Relaxed structures: R-3m CaGa2As2(10-14) on F-43m BN(110)

2 cells of CaGa2As2(10-14) on 8 of BN(110), with [1-210] along [1-1-4]; the film is strained by +2.4% and −4.5% in the plane and +0.3% along its normal. The learned potential PET-MAD placed the film on the substrate, for up to three pairs of terminations. DFT then relaxed up to 6 Å on each side of the interface, with the rest of the substrate held and the rest of the film rigid, and the same atoms of each slab alone.

The strained slab of R-3m CaGa2As2(10-14) alone (32 As, 16 Ca and 32 Ga atoms), relaxed in r2SCAN+rVV10:
80
Lattice="2.5531 7.2211 0 -10.2122 0 0 0 0 34.56" pbc="T T F"
As -6.077 3.26 6.602
As -4.8 6.871 6.602
Ga -5.319 0.946 6.681
As -1.269 1.294 6.677
Ga -4.042 4.556 6.681
As 0.007 4.905 6.676
Ca -8.836 2.313 6.772
Ca -7.559 5.924 6.772
Ga -1.905 3.566 7.26
Ga -0.628 7.177 7.26
Ga -6.331 3.358 9.185
Ga -5.055 6.968 9.185
Ca -0.914 1.119 9.684
As -8.359 2.065 9.675
Ca 0.363 4.729 9.684
As -7.082 5.676 9.675
As -3.646 0.144 9.791
As -2.369 3.755 9.791
Ga -4.382 2.458 10.315
Ga -3.106 6.068 10.315
Ga -8.584 2.138 12.182
Ga -7.308 5.749 12.182
As -0.398 0.851 12.691
As 0.878 4.462 12.691
As -4.6 2.534 12.811
Ca -1.861 3.5 12.752
As -3.324 6.144 12.811
Ca -0.584 7.11 12.752
Ga -6.626 1.248 13.318
Ga -5.349 4.859 13.318
Ga -0.582 0.968 15.203
Ga 0.695 4.579 15.203
As -1.331 3.291 15.712
As -0.055 6.902 15.712
As -6.809 1.363 15.832
Ca -4.07 2.329 15.773
As -5.533 4.974 15.832
Ca -2.794 5.94 15.773
Ga -8.835 0.078 16.34
Ga -7.559 3.688 16.34
Ga -1.514 3.408 18.224
Ga -0.238 7.019 18.224
As -3.54 2.121 18.733
As -2.264 5.731 18.733
Ca -6.28 1.159 18.794
Ca -5.003 4.769 18.794
As -9.019 0.193 18.853
As -7.742 3.804 18.853
Ga 0.444 2.518 19.361
Ga 1.721 6.128 19.361
Ga -3.724 2.238 21.245
Ga -2.447 5.848 21.245
As -5.75 0.95 21.754
Ca -7.213 3.599 21.815
As -4.473 4.561 21.754
Ca -5.936 7.21 21.815
As 0.26 2.633 21.874
As 1.537 6.244 21.874
Ga -1.765 1.347 22.382
Ga -0.489 4.958 22.382
Ga -5.982 1.026 24.251
Ga -4.706 4.637 24.251
As -6.73 3.346 24.754
As -5.453 6.957 24.754
As -1.996 1.428 24.884
Ca 0.757 2.373 24.861
As -0.72 5.038 24.884
Ca 2.034 5.983 24.861
Ga -4.024 0.143 25.389
Ga -2.747 3.753 25.389
Ga -7.154 3.508 27.295
Ga -5.878 7.119 27.295
Ca -1.501 1.156 27.801
Ca -0.224 4.766 27.801
As -9.07 2.174 27.868
Ga -5.009 2.525 27.931
As -7.793 5.785 27.868
Ga -3.732 6.136 27.931
As -4.247 0.209 27.974
As -2.971 3.819 27.974
